Relaxed structures: F-43m InSb(110) on C2/c CaAl4O7(11-1)

4 cells of InSb(110) on 2 of CaAl4O7(11-1), with [1-1-2] along [112]; the film is strained by +4.9% and +1.8% in the plane and −2.2% along its normal. The learned potential PET-MAD placed the film on the substrate, for up to three pairs of terminations. DFT then relaxed up to 6 Å on each side of the interface, with the rest of the substrate held and the rest of the film rigid, and the same atoms of each slab alone.

The interface (64 Al, 16 Ca, 40 In, 112 O and 40 Sb atoms), relaxed in r2SCAN+rVV10:
272
Lattice="-1.4728 8.2568 0 -15.5889 0 0 0 0 53.76" pbc="T T F"
O -16.374 6.579 6.987
O -8.579 6.579 6.987
Ca -8.796 4.401 7.498
Ca -1.001 4.401 7.498
O -14.166 4.247 7.635
O -6.372 4.247 7.635
Ca -14.64 7.727 7.596
Ca -6.846 7.727 7.596
O -9.633 0.109 7.75
O -1.838 0.109 7.75
O -11.106 2.694 7.875
O -3.312 2.694 7.875
Al -9.882 7.156 8.049
Al -2.088 7.156 8.049
Al -12.831 3.06 8.111
Al -5.037 3.06 8.111
O -13.705 1.559 8.224
O -5.911 1.559 8.224
O -10.531 5.545 8.406
O -2.736 5.545 8.406
Al -10.139 1.45 8.729
Al -2.345 1.45 8.729
Al -14.162 4.997 9.243
Al -6.367 4.997 9.243
O -8.581 2.256 9.387
O -0.786 2.256 9.387
O -13.819 6.695 9.396
O -6.024 6.695 9.396
O -16.682 7.832 9.395
O -8.887 7.832 9.395
Al -14.855 1.274 9.522
Al -7.061 1.274 9.522
O -12.778 3.996 9.687
O -4.984 3.996 9.687
Al -11.255 4.877 9.793
Al -3.46 4.877 9.793
O -15.645 4.803 10.112
O -7.851 4.803 10.112
O -10.947 0.852 10.168
O -3.152 0.852 10.168
Al -12.816 7.487 10.603
Al -5.022 7.487 10.603
Al -8.743 3.452 10.757
Al -0.949 3.452 10.757
O -10.437 3.726 10.782
O -2.642 3.726 10.782
O -11.549 6.265 10.89
O -3.755 6.265 10.89
O -14.134 1.611 11.088
O -6.34 1.611 11.088
Ca -15.922 6.915 11.358
Ca -8.128 6.915 11.358
Ca -11.916 2.213 11.803
Ca -4.122 2.213 11.803
O -13.752 7.599 12.09
O -5.958 7.599 12.09
O -16.108 2.957 12.414
O -8.313 2.957 12.414
Al -11.212 5.556 12.468
Al -3.417 5.556 12.468
O -9.472 5.414 12.633
O -1.677 5.414 12.633
Al -14.888 1.672 12.674
Al -7.094 1.672 12.674
O -15.469 0.062 12.942
O -7.675 0.062 12.942
O -12.254 4.252 12.893
O -4.46 4.252 12.893
Al -8.656 4.234 13.642
Al -0.861 4.234 13.642
O -11.535 6.855 13.678
O -3.74 6.855 13.678
Al -13.052 7.807 13.69
Al -5.257 7.807 13.69
O -11.085 1.224 13.914
O -3.291 1.224 13.914
O -13.868 2.277 13.955
O -6.074 2.277 13.955
Al -13.375 3.951 14.179
Al -5.58 3.951 14.179
O -14.892 4.902 14.191
O -7.097 4.902 14.191
Al -9.976 7.524 14.227
Al -2.182 7.524 14.227
O -9.484 3.439 14.927
O -1.69 3.439 14.927
O -14.172 7.506 14.976
O -6.378 7.506 14.976
Al -10.066 1.829 15.195
Al -2.271 1.829 15.195
O -9.16 6.344 15.236
O -1.366 6.344 15.236
Al -15.215 6.202 15.4
Al -7.42 6.202 15.4
O -8.846 0.544 15.455
O -1.051 0.544 15.455
O -12.697 4.173 15.772
O -4.902 4.173 15.772
Ca -13.125 1.313 15.971
Ca -5.331 1.313 15.971
Ca -10.545 4.79 16.501
Ca -2.75 4.79 16.501
O -10.973 1.931 16.699
O -3.179 1.931 16.699
O -14.824 5.559 17.017
O -7.03 5.559 17.017
Al -9.928 8.159 17.071
Al -2.134 8.159 17.071
O -15.982 8.016 17.235
O -8.188 8.016 17.235
Al -13.604 4.274 17.276
Al -5.81 4.274 17.276
O -14.186 2.665 17.545
O -6.391 2.665 17.545
O -10.971 6.854 17.495
O -3.176 6.854 17.495
Al -15.166 6.837 18.244
Al -7.372 6.837 18.244
O -8.778 1.201 18.28
O -0.984 1.201 18.28
Al -10.295 2.153 18.292
Al -2.501 2.153 18.292
O -9.802 3.827 18.516
O -2.007 3.827 18.516
O -12.584 4.879 18.558
O -4.79 4.879 18.558
Al -15.014 1.87 18.83
Al -7.22 1.87 18.83
Al -12.091 6.554 18.782
Al -4.297 6.554 18.782
O -13.608 7.505 18.793
O -5.814 7.505 18.793
O -15.987 6.025 19.547
O -8.275 6.072 19.478
O -3.539 1.77 19.625
O -11.403 1.853 19.603
O -6.404 0.669 19.794
Al -8.764 4.447 19.765
O -14.171 0.734 19.895
Al -0.975 4.41 19.855
Al -12.43 0.537 20.033
O -7.498 3.204 20.004
Al -4.688 0.553 20.102
O -15.348 3.11 20.136
O -3.492 6.809 20.271
O -11.453 6.722 20.362
Ca -3.975 3.893 20.46
Ca -11.785 3.968 20.594
Ca -9.393 7.529 20.923
Ca -1.449 7.419 21.126
O -9.639 4.454 21.273
O -1.846 4.459 21.422
O -5.324 2.332 21.589
Al -7.079 2.636 21.632
Al -4.421 6.833 21.727
O -5.825 7.969 21.704
O -13.521 8.2 21.693
Al -14.867 2.524 21.782
O -5.085 5.259 21.887
Al -12.266 6.894 21.902
O -8.118 1.333 22.044
O -13.112 2.483 22.012
O -12.903 5.319 22.219
O -0.235 1.198 22.344
O -8.23 6.539 22.558
Al -8.848 4.92 22.768
O -7.304 3.925 22.871
O -3.305 7.367 22.892
Al -12.256 1.273 22.961
O -15.164 3.815 23.013
Al -1.117 4.72 23.007
O -11.1 7.53 22.967
Al -4.636 1.837 23.09
O -16.191 6.402 23.052
Al -6.87 7.37 23.134
Al -9.161 0.867 23.342
Al -1.479 0.684 23.425
Al -5.789 4.729 23.37
O -10.647 1.861 23.492
Al -13.552 4.42 23.544
O -2.883 1.789 23.57
O -5.602 0.649 23.883
O -4.732 3.462 23.983
Al -14.971 7.093 23.997
O -9.879 4.652 24.074
O -13.096 0.439 24.213
O -6.018 6.263 24.265
Al -10.744 3.31 24.569
O -12.534 3.451 24.608
O -1.971 4.295 24.556
O -14.008 5.807 24.689
Al -3.219 3.081 24.822
In -7.387 1.227 25.406
Sb -2.676 7.961 26.011
In -5.412 7.164 26.251
In -1.483 5.422 26.435
Sb -4.809 1.671 26.647
In -12.64 3.215 26.84
Sb -14.224 5.584 26.772
Sb -9.871 2.909 27.086
Sb -10.453 8.137 28.201
In -9.507 5.376 28.436
In -0.838 1.104 28.473
Sb -6.511 5.783 28.475
Sb -2.156 3.706 28.569
Sb -13.622 1.44 28.699
In -13.189 7.547 28.659
In -4.98 3.435 28.785
In -8.471 1.164 30.771
Sb -5.642 1.631 30.771
In -12.736 3.228 30.771
Sb -9.907 3.696 30.771
In -1.413 5.292 30.771
Sb -14.173 5.76 30.771
In -5.678 7.356 30.771
Sb -2.849 7.824 30.771
In -0.676 1.164 33.027
Sb -13.436 1.631 33.027
In -4.942 3.228 33.027
Sb -2.113 3.696 33.027
In -9.207 5.292 33.027
Sb -6.378 5.76 33.027
In -13.473 7.356 33.027
Sb -10.643 7.824 33.027
In -8.471 1.164 35.283
Sb -5.642 1.631 35.283
In -12.736 3.228 35.283
Sb -9.907 3.696 35.283
In -1.413 5.292 35.283
Sb -14.173 5.76 35.283
In -5.678 7.356 35.283
Sb -2.849 7.824 35.283
In -0.676 1.164 37.539
Sb -13.436 1.631 37.539
In -4.942 3.228 37.539
Sb -2.113 3.696 37.539
In -9.207 5.292 37.539
Sb -6.378 5.76 37.539
In -13.473 7.356 37.539
Sb -10.643 7.824 37.539
In -8.471 1.164 39.795
Sb -5.642 1.631 39.795
In -12.736 3.228 39.795
Sb -9.907 3.696 39.795
In -1.413 5.292 39.795
Sb -14.173 5.76 39.795
In -5.678 7.356 39.795
Sb -2.849 7.824 39.795
In -0.676 1.164 42.051
Sb -13.436 1.631 42.051
In -4.942 3.228 42.051
Sb -2.113 3.696 42.051
In -9.207 5.292 42.051
Sb -6.378 5.76 42.051
In -13.473 7.356 42.051
Sb -10.643 7.824 42.051
Sb -5.656 1.58 44.289
Sb -9.921 3.644 44.289
Sb -14.187 5.708 44.289
Sb -2.863 7.772 44.289
In -8.482 1.129 44.351
In -12.748 3.194 44.351
In -1.424 5.258 44.351
In -5.69 7.322 44.351
In -0.491 1.593 45.96
In -4.756 3.658 45.96
In -9.021 5.722 45.96
In -13.287 7.786 45.96
Sb -13.365 1.771 46.757
Sb -2.041 3.835 46.757
Sb -6.307 5.899 46.757
Sb -10.572 7.963 46.757

The strained slab of F-43m InSb(110) alone (40 In and 40 Sb atoms), relaxed in r2SCAN+rVV10:
80
Lattice="-1.4728 8.2568 0 -15.5889 0 0 0 0 34.56" pbc="T T F"
Sb -5.623 1.858 6.924
Sb -9.888 3.923 6.924
Sb -14.152 5.987 6.923
Sb -2.83 8.049 6.926
In -8.335 1.677 7.733
In -12.6 3.741 7.733
In -1.275 5.804 7.733
In -5.542 7.869 7.733
In -0.749 1.201 9.328
In -5.015 3.265 9.327
In -9.281 5.33 9.327
In -13.546 7.394 9.327
Sb -13.506 1.661 9.405
Sb -2.183 3.725 9.405
Sb -6.449 5.79 9.405
Sb -10.714 7.854 9.405
In -8.525 1.248 11.639
Sb -5.696 1.716 11.639
In -12.79 3.312 11.639
Sb -9.961 3.78 11.639
In -1.467 5.376 11.639
Sb -14.227 5.844 11.639
In -5.732 7.44 11.639
Sb -2.903 7.908 11.639
In -0.731 1.248 13.895
Sb -13.49 1.716 13.895
In -4.996 3.312 13.895
Sb -2.167 3.78 13.895
In -9.261 5.376 13.895
Sb -6.432 5.844 13.895
In -13.527 7.44 13.895
Sb -10.698 7.908 13.895
In -8.525 1.248 16.151
Sb -5.696 1.716 16.152
In -12.79 3.312 16.151
Sb -9.961 3.78 16.152
In -1.467 5.376 16.151
Sb -14.227 5.844 16.152
In -5.732 7.44 16.151
Sb -2.903 7.908 16.152
In -0.731 1.248 18.407
Sb -13.49 1.716 18.408
In -4.996 3.312 18.407
Sb -2.167 3.78 18.408
In -9.261 5.376 18.407
Sb -6.432 5.844 18.408
In -13.527 7.44 18.407
Sb -10.698 7.908 18.408
In -8.525 1.248 20.663
Sb -5.696 1.716 20.664
In -12.79 3.312 20.663
Sb -9.961 3.78 20.664
In -1.467 5.376 20.663
Sb -14.227 5.844 20.664
In -5.732 7.44 20.663
Sb -2.903 7.908 20.664
In -0.731 1.248 22.919
Sb -13.49 1.716 22.92
In -4.996 3.312 22.919
Sb -2.167 3.78 22.92
In -9.261 5.376 22.919
Sb -6.432 5.844 22.92
In -13.527 7.44 22.919
Sb -10.698 7.908 22.92
In -8.537 1.214 25.22
Sb -5.71 1.664 25.157
In -12.802 3.278 25.22
Sb -9.975 3.728 25.157
In -1.479 5.342 25.22
Sb -14.241 5.792 25.157
In -5.744 7.406 25.22
Sb -2.917 7.857 25.157
In -0.545 1.678 26.828
In -4.81 3.742 26.828
In -9.076 5.806 26.828
In -13.341 7.87 26.828
Sb -13.419 1.855 27.625
Sb -2.095 3.919 27.625
Sb -6.361 5.983 27.625
Sb -10.626 8.047 27.625

The interface (64 Al, 16 Ca, 40 In, 112 O and 40 Sb atoms), relaxed in r2SCAN+rVV10:
272
Lattice="-1.4728 8.2568 0 -15.5889 0 0 0 0 53.76" pbc="T T F"
O -14.312 4.277 7.047
O -6.517 4.277 7.047
Ca -8.809 3.909 7.241
Ca -1.014 3.909 7.241
O -9.816 0.108 7.348
O -2.022 0.108 7.348
O -11.147 2.795 7.48
O -3.352 2.795 7.48
Al -12.96 3.073 7.564
Al -5.165 3.073 7.564
O -13.828 1.622 7.693
O -6.033 1.622 7.693
O -10.386 5.51 7.848
O -2.591 5.51 7.848
Al -10.286 7.218 8.054
Al -2.492 7.218 8.054
Al -10.325 1.45 8.317
Al -2.53 1.45 8.317
Al -14.259 5.114 8.619
Al -6.465 5.114 8.619
O -8.659 2.191 8.884
O -0.865 2.191 8.884
Al -14.841 1.224 8.999
Al -7.046 1.224 8.999
O -14.025 6.747 9.028
O -6.231 6.747 9.028
O -16.841 7.814 9.046
O -9.047 7.814 9.046
O -12.86 4.112 9.06
O -5.066 4.112 9.06
Al -11.273 4.798 9.201
Al -3.479 4.798 9.201
O -15.753 4.726 9.46
O -7.958 4.726 9.46
O -10.964 0.835 9.798
O -3.17 0.835 9.798
Al -12.902 7.456 10.106
Al -5.108 7.456 10.106
Al -8.781 3.41 10.243
Al -0.986 3.41 10.243
O -10.485 3.694 10.259
O -2.691 3.694 10.259
O -11.525 6.261 10.276
O -3.73 6.261 10.276
O -14.131 1.602 10.571
O -6.337 1.602 10.571
Ca -15.863 6.87 10.844
Ca -8.068 6.87 10.844
Ca -11.951 2.191 11.347
Ca -4.157 2.191 11.347
O -13.774 7.55 11.62
O -5.979 7.55 11.62
O -16.088 2.969 11.877
O -8.294 2.969 11.877
Al -11.206 5.557 11.934
Al -3.411 5.557 11.934
Al -14.888 1.672 12.149
Al -7.094 1.672 12.149
O -9.472 5.414 12.108
O -1.677 5.414 12.108
O -15.469 0.062 12.417
O -7.675 0.062 12.417
O -12.254 4.252 12.368
O -4.46 4.252 12.368
Al -8.656 4.234 13.117
Al -0.861 4.234 13.117
O -11.535 6.855 13.153
O -3.74 6.855 13.153
Al -13.052 7.807 13.165
Al -5.257 7.807 13.165
O -11.085 1.224 13.389
O -3.291 1.224 13.389
O -13.868 2.277 13.43
O -6.074 2.277 13.43
Al -13.375 3.951 13.654
Al -5.58 3.951 13.654
O -14.892 4.902 13.666
O -7.097 4.902 13.666
Al -9.976 7.524 13.702
Al -2.182 7.524 13.702
O -9.484 3.439 14.402
O -1.69 3.439 14.402
O -14.172 7.506 14.451
O -6.378 7.506 14.451
Al -10.066 1.829 14.67
Al -2.271 1.829 14.67
O -9.16 6.344 14.711
O -1.366 6.344 14.711
O -8.846 0.544 14.93
O -1.051 0.544 14.93
Al -15.215 6.202 14.876
Al -7.42 6.202 14.876
O -12.697 4.173 15.247
O -4.902 4.173 15.247
Ca -13.125 1.313 15.446
Ca -5.331 1.313 15.446
Ca -10.545 4.79 15.976
Ca -2.75 4.79 15.976
O -10.973 1.931 16.174
O -3.179 1.931 16.174
O -14.824 5.559 16.492
O -7.03 5.559 16.492
Al -9.928 8.159 16.546
Al -2.134 8.159 16.546
O -15.982 8.016 16.71
O -8.188 8.016 16.71
Al -13.604 4.274 16.751
Al -5.81 4.274 16.751
O -14.186 2.665 17.02
O -6.391 2.665 17.02
O -10.971 6.854 16.97
O -3.176 6.854 16.97
Al -15.166 6.837 17.719
Al -7.372 6.837 17.719
O -8.778 1.201 17.756
O -0.984 1.201 17.756
Al -10.295 2.153 17.767
Al -2.501 2.153 17.767
O -9.802 3.827 17.991
O -2.007 3.827 17.991
O -12.584 4.879 18.033
O -4.79 4.879 18.033
Al -15.014 1.87 18.305
Al -7.22 1.87 18.305
Al -12.091 6.554 18.257
Al -4.297 6.554 18.257
O -13.608 7.505 18.268
O -5.814 7.505 18.268
O -15.995 6.041 19.004
O -8.2 6.041 19.004
O -11.415 1.852 19.053
O -3.621 1.852 19.053
O -14.22 0.695 19.343
O -6.43 0.656 19.272
Al -8.754 4.443 19.292
Al -0.979 4.442 19.294
Al -4.701 0.561 19.396
O -15.349 3.145 19.547
Al -12.475 0.565 19.606
O -7.572 3.135 19.555
O -3.569 6.699 19.802
O -11.337 6.836 19.773
Ca -11.679 3.932 19.944
Ca -3.946 3.919 20.093
Ca -1.531 7.473 20.531
Ca -9.226 7.433 20.652
O -9.485 4.542 20.907
O -1.76 4.513 20.88
O -5.777 8.092 20.966
O -13.06 2.34 21.136
Al -14.796 2.629 21.142
O -5.414 2.405 21.158
Al -7.125 2.65 21.206
Al -12.223 6.84 21.285
Al -4.493 6.887 21.271
O -13.656 8.003 21.262
O -12.768 5.195 21.375
O -4.954 5.288 21.7
O -7.966 1.31 21.874
O -15.736 1.383 21.919
Al -4.541 1.218 22.038
O -3.021 2.074 22.218
O -16.08 6.574 22.306
O -11.014 7.41 22.34
Al -0.981 4.91 22.414
O -3.397 7.626 22.352
O -15.003 3.9 22.474
Al -8.752 4.88 22.492
Al -12.341 1.774 22.612
O -7.198 3.861 22.579
O -8.197 6.539 22.582
Al -1.668 1.005 22.695
Al -14.654 7.404 22.815
Al -13.421 4.748 22.907
Al -9.194 0.694 22.967
O -10.627 1.778 23.029
Al -5.635 4.651 23.134
O -5.234 0.553 23.462
O -13.382 0.729 23.547
O -12.486 3.375 23.601
O -13.647 6.289 23.637
Al -2.956 3.016 23.766
O -1.915 4.419 23.829
O -9.651 4.419 23.865
Al -7.237 7.206 23.853
O -4.678 3.424 24.006
Al -10.772 3.209 24.148
Ca -15.063 2.121 24.202
O -1.709 1.785 24.301
Ca -6.644 2.051 24.343
O -6.168 5.87 24.317
O -8.452 0.755 24.539
Sb -2.991 6.992 25.898
Sb -14.354 4.556 26.172
In -1.583 4.614 26.282
In -5.56 6.045 26.427
In -8.834 0.05 26.463
Sb -10.529 2.333 26.63
Sb -7.496 8.112 26.649
In -13.218 2.236 27.251
Sb -2.401 2.549 28.29
Sb -6.624 4.33 28.428
In -2.741 8.127 28.447
In -5.161 1.847 28.48
In -13.817 6.002 28.534
Sb -11.038 6.475 28.482
In -9.48 4.065 28.56
Sb -14.005 0.068 28.71
Sb -6.004 0.299 30.738
In -13.098 1.896 30.737
Sb -10.269 2.363 30.738
In -1.775 3.96 30.737
Sb -14.535 4.428 30.738
In -6.04 6.024 30.737
Sb -3.211 6.492 30.738
In -10.306 8.088 30.737
Sb -13.798 0.299 32.994
In -5.304 1.896 32.993
Sb -2.475 2.363 32.994
In -9.569 3.96 32.993
Sb -6.74 4.428 32.994
In -13.835 6.024 32.993
Sb -11.006 6.492 32.994
In -2.511 8.088 32.993
Sb -6.004 0.299 35.25
In -13.098 1.896 35.249
Sb -10.269 2.363 35.25
In -1.775 3.96 35.249
Sb -14.535 4.428 35.25
In -6.04 6.024 35.249
Sb -3.211 6.492 35.25
In -10.306 8.088 35.249
Sb -13.798 0.299 37.506
In -5.304 1.896 37.505
Sb -2.475 2.363 37.506
In -9.569 3.96 37.505
Sb -6.74 4.428 37.506
In -13.835 6.024 37.505
Sb -11.006 6.492 37.506
In -2.511 8.088 37.505
Sb -6.004 0.299 39.762
In -13.098 1.896 39.762
Sb -10.269 2.363 39.762
In -1.775 3.96 39.762
Sb -14.535 4.428 39.762
In -6.04 6.024 39.762
Sb -3.211 6.492 39.762
In -10.306 8.088 39.762
Sb -13.798 0.299 42.018
In -5.304 1.896 42.018
Sb -2.475 2.363 42.018
In -9.569 3.96 42.018
Sb -6.74 4.428 42.018
In -13.835 6.024 42.018
Sb -11.006 6.492 42.018
In -2.511 8.088 42.018
Sb -6.018 0.248 44.255
In -13.11 1.862 44.318
Sb -10.284 2.312 44.255
In -1.787 3.926 44.318
Sb -14.549 4.376 44.255
In -6.052 5.99 44.318
Sb -3.226 6.44 44.255
In -10.318 8.054 44.318
In -0.853 0.261 45.926
In -5.118 2.326 45.926
In -9.384 4.39 45.926
In -13.649 6.454 45.926
Sb -13.727 0.439 46.723
Sb -2.403 2.503 46.723
Sb -6.669 4.567 46.723
Sb -10.934 6.631 46.723

The interface (64 Al, 16 Ca, 40 In, 112 O and 40 Sb atoms), relaxed in r2SCAN+rVV10:
272
Lattice="-1.4728 8.2568 0 -15.5889 0 0 0 0 53.76" pbc="T T F"
O -9.563 0.185 6.773
O -1.769 0.185 6.773
O -10.932 2.745 7.015
O -3.138 2.745 7.015
O -13.915 1.76 7.128
O -6.12 1.76 7.128
Al -12.592 2.747 7.137
Al -4.797 2.747 7.137
O -10.217 5.603 7.291
O -2.423 5.603 7.291
Al -10.016 7.266 7.392
Al -2.221 7.266 7.392
Al -9.992 1.502 7.792
Al -2.197 1.502 7.792
O -12.864 4.308 7.923
O -5.07 4.308 7.923
Al -14.228 5.25 8.405
Al -6.433 5.25 8.405
O -14.009 6.902 8.417
O -6.215 6.902 8.417
Al -14.795 1.302 8.539
Al -7 1.302 8.539
O -8.529 2.226 8.55
O -0.734 2.226 8.55
Al -11.187 4.862 8.47
Al -3.393 4.862 8.47
O -16.715 7.874 8.551
O -8.921 7.874 8.551
O -10.884 0.909 9.193
O -3.09 0.909 9.193
O -15.539 4.788 9.332
O -7.745 4.788 9.332
Al -12.844 7.548 9.518
Al -5.049 7.548 9.518
Al -8.821 3.491 9.739
Al -1.026 3.491 9.739
O -10.544 3.791 9.682
O -2.75 3.791 9.682
O -11.632 6.208 9.694
O -3.838 6.208 9.694
O -14.008 1.663 10.078
O -6.214 1.663 10.078
Ca -15.85 6.936 10.396
Ca -8.056 6.936 10.396
Ca -11.858 2.172 10.879
Ca -4.064 2.172 10.879
O -13.723 7.63 11.042
O -5.928 7.63 11.042
Al -11.218 5.55 11.339
Al -3.424 5.55 11.339
O -8.366 2.93 11.369
O -0.571 2.93 11.369
Al -14.9 1.679 11.605
Al -7.105 1.679 11.605
O -9.48 5.432 11.589
O -1.685 5.432 11.589
O -12.31 4.287 11.793
O -4.516 4.287 11.793
O -15.469 0.062 11.877
O -7.675 0.062 11.877
Al -8.656 4.234 12.577
Al -0.861 4.234 12.577
O -11.535 6.855 12.613
O -3.74 6.855 12.613
Al -13.052 7.807 12.625
Al -5.257 7.807 12.625
O -11.085 1.224 12.849
O -3.291 1.224 12.849
O -13.868 2.277 12.89
O -6.074 2.277 12.89
Al -13.375 3.951 13.114
Al -5.58 3.951 13.114
O -14.892 4.902 13.126
O -7.097 4.902 13.126
Al -9.976 7.524 13.162
Al -2.182 7.524 13.162
O -9.484 3.439 13.862
O -1.69 3.439 13.862
O -14.172 7.506 13.911
O -6.378 7.506 13.911
Al -10.066 1.829 14.13
Al -2.271 1.829 14.13
O -9.16 6.344 14.171
O -1.366 6.344 14.171
Al -15.215 6.202 14.336
Al -7.42 6.202 14.336
O -8.846 0.544 14.39
O -1.051 0.544 14.39
O -12.697 4.173 14.707
O -4.902 4.173 14.707
Ca -13.125 1.313 14.906
Ca -5.331 1.313 14.906
Ca -10.545 4.79 15.436
Ca -2.75 4.79 15.436
O -10.973 1.931 15.634
O -3.179 1.931 15.634
O -14.824 5.559 15.952
O -7.03 5.559 15.952
Al -9.928 8.159 16.006
Al -2.134 8.159 16.006
Al -13.604 4.274 16.212
Al -5.81 4.274 16.212
O -15.982 8.016 16.17
O -8.188 8.016 16.17
O -10.971 6.854 16.43
O -3.176 6.854 16.43
O -14.186 2.665 16.48
O -6.391 2.665 16.48
O -8.778 1.201 17.216
O -0.984 1.201 17.216
Al -10.295 2.153 17.227
Al -2.501 2.153 17.227
Al -15.166 6.837 17.179
Al -7.372 6.837 17.179
O -9.802 3.827 17.451
O -2.007 3.827 17.451
O -12.584 4.879 17.493
O -4.79 4.879 17.493
Al -12.091 6.554 17.717
Al -4.297 6.554 17.717
O -13.608 7.505 17.728
O -5.814 7.505 17.728
Al -15.014 1.87 17.765
Al -7.22 1.87 17.765
O -11.415 1.852 18.514
O -3.621 1.852 18.514
O -15.995 6.041 18.464
O -8.2 6.041 18.464
Al -8.782 4.432 18.733
Al -0.987 4.432 18.733
O -14.198 0.69 18.774
O -6.404 0.69 18.774
Al -12.458 0.547 18.938
Al -4.664 0.547 18.938
O -15.356 3.147 18.992
O -7.562 3.147 18.992
O -11.387 6.719 19.291
O -3.601 6.751 19.285
Ca -11.811 3.905 19.505
Ca -4.005 3.91 19.468
Ca -9.277 7.392 20.078
Ca -1.464 7.44 20.074
O -9.609 4.503 20.302
O -1.833 4.537 20.288
O -13.531 8.114 20.529
O -5.8 8.093 20.547
Al -14.899 2.579 20.624
Al -7.144 2.576 20.63
O -13.172 2.325 20.699
O -5.414 2.35 20.755
Al -12.339 6.804 20.772
Al -4.535 6.832 20.768
O -0.406 1.303 21.008
O -5.022 5.183 21.045
O -8.171 1.262 21.055
O -12.837 5.179 21.081
Al -4.672 1.121 21.738
Al -12.38 1.169 21.728
O -15.169 3.846 21.889
Al -9.004 4.735 21.929
Al -1.078 4.796 21.852
O -11.239 7.445 21.944
O -3.444 7.545 21.895
O -7.424 3.811 21.994
O -8.595 6.43 22.192
O -16.261 6.474 22.165
Al -9.334 0.85 22.28
Al -1.555 0.962 22.255
O -10.819 1.832 22.291
O -3.121 1.872 22.255
Al -13.612 4.566 22.53
Al -5.882 4.705 22.477
O -13.224 0.425 23.009
O -5.613 0.531 23.055
O -2.233 4.495 23.149
Al -3.411 3.304 23.198
O -10.104 4.387 23.261
O -12.862 3.253 23.423
O -6.039 6.126 23.4
Al -15.083 7.035 23.417
Al -7.441 7.092 23.376
O -5.078 3.46 23.468
Al -11.157 3.034 23.571
O -13.784 5.931 23.575
Ca -2.491 6.856 23.803
O -8.669 0.798 23.863
O -0.98 0.947 23.862
Ca -10.431 6.719 23.934
Ca -6.931 2.067 24.06
Ca -14.535 1.513 24.433
O -16.082 7.348 24.85
O -8.342 6.948 24.907
Sb -10.84 2.208 26.19
Sb -15.085 4.038 26.34
Sb -3.59 5.7 26.437
Sb -7.813 8.152 26.425
In -16.431 6.461 26.728
In -4.983 8.063 26.873
In -12.43 4.327 27.053
In -8.495 1.538 27.798
In -11.547 0.582 28.591
Sb -2.922 2.004 28.623
Sb -7.205 4.063 28.575
Sb -14.329 0.084 28.711
In -15.718 2.622 28.672
Sb -11.436 6.383 28.679
In -8.533 6.581 28.741
In -4.421 4.487 28.833
Sb -6.446 0.039 30.934
In -3.617 0.506 30.934
Sb -10.712 2.103 30.934
In -7.883 2.571 30.934
Sb -14.977 4.167 30.934
In -12.148 4.635 30.934
Sb -3.654 6.231 30.934
In -16.414 6.699 30.934
Sb -14.241 0.039 33.19
In -11.412 0.506 33.19
Sb -2.917 2.103 33.19
In -15.677 2.571 33.19
Sb -7.183 4.167 33.19
In -4.354 4.635 33.19
Sb -11.448 6.231 33.19
In -8.619 6.699 33.19
Sb -6.446 0.039 35.446
In -3.617 0.506 35.446
Sb -10.712 2.103 35.446
In -7.883 2.571 35.446
Sb -14.977 4.167 35.446
In -12.148 4.635 35.446
Sb -3.654 6.231 35.446
In -16.414 6.699 35.446
Sb -14.241 0.039 37.702
In -11.412 0.506 37.702
Sb -2.917 2.103 37.702
In -15.677 2.571 37.702
Sb -7.183 4.167 37.702
In -4.354 4.635 37.702
Sb -11.448 6.231 37.702
In -8.619 6.699 37.702
Sb -6.446 0.039 39.958
In -3.617 0.506 39.958
Sb -10.712 2.103 39.958
In -7.883 2.571 39.958
Sb -14.977 4.167 39.958
In -12.148 4.635 39.958
Sb -3.654 6.231 39.958
In -16.414 6.699 39.958
Sb -14.241 0.039 42.214
In -11.412 0.506 42.214
Sb -2.917 2.103 42.214
In -15.677 2.571 42.214
Sb -7.183 4.167 42.214
In -4.354 4.635 42.214
Sb -11.448 6.231 42.214
In -8.619 6.699 42.214
Sb -6.432 0.09 44.452
In -3.606 0.54 44.514
Sb -10.698 2.154 44.452
In -7.871 2.605 44.514
Sb -14.963 4.218 44.452
In -12.136 4.669 44.514
Sb -3.64 6.283 44.452
In -16.402 6.733 44.514
In -11.598 0.076 46.123
In -15.863 2.141 46.123
In -4.54 4.205 46.123
In -8.805 6.269 46.123
Sb -2.989 1.963 46.92
Sb -7.254 4.028 46.92
Sb -11.52 6.092 46.92
Sb -15.785 8.156 46.92
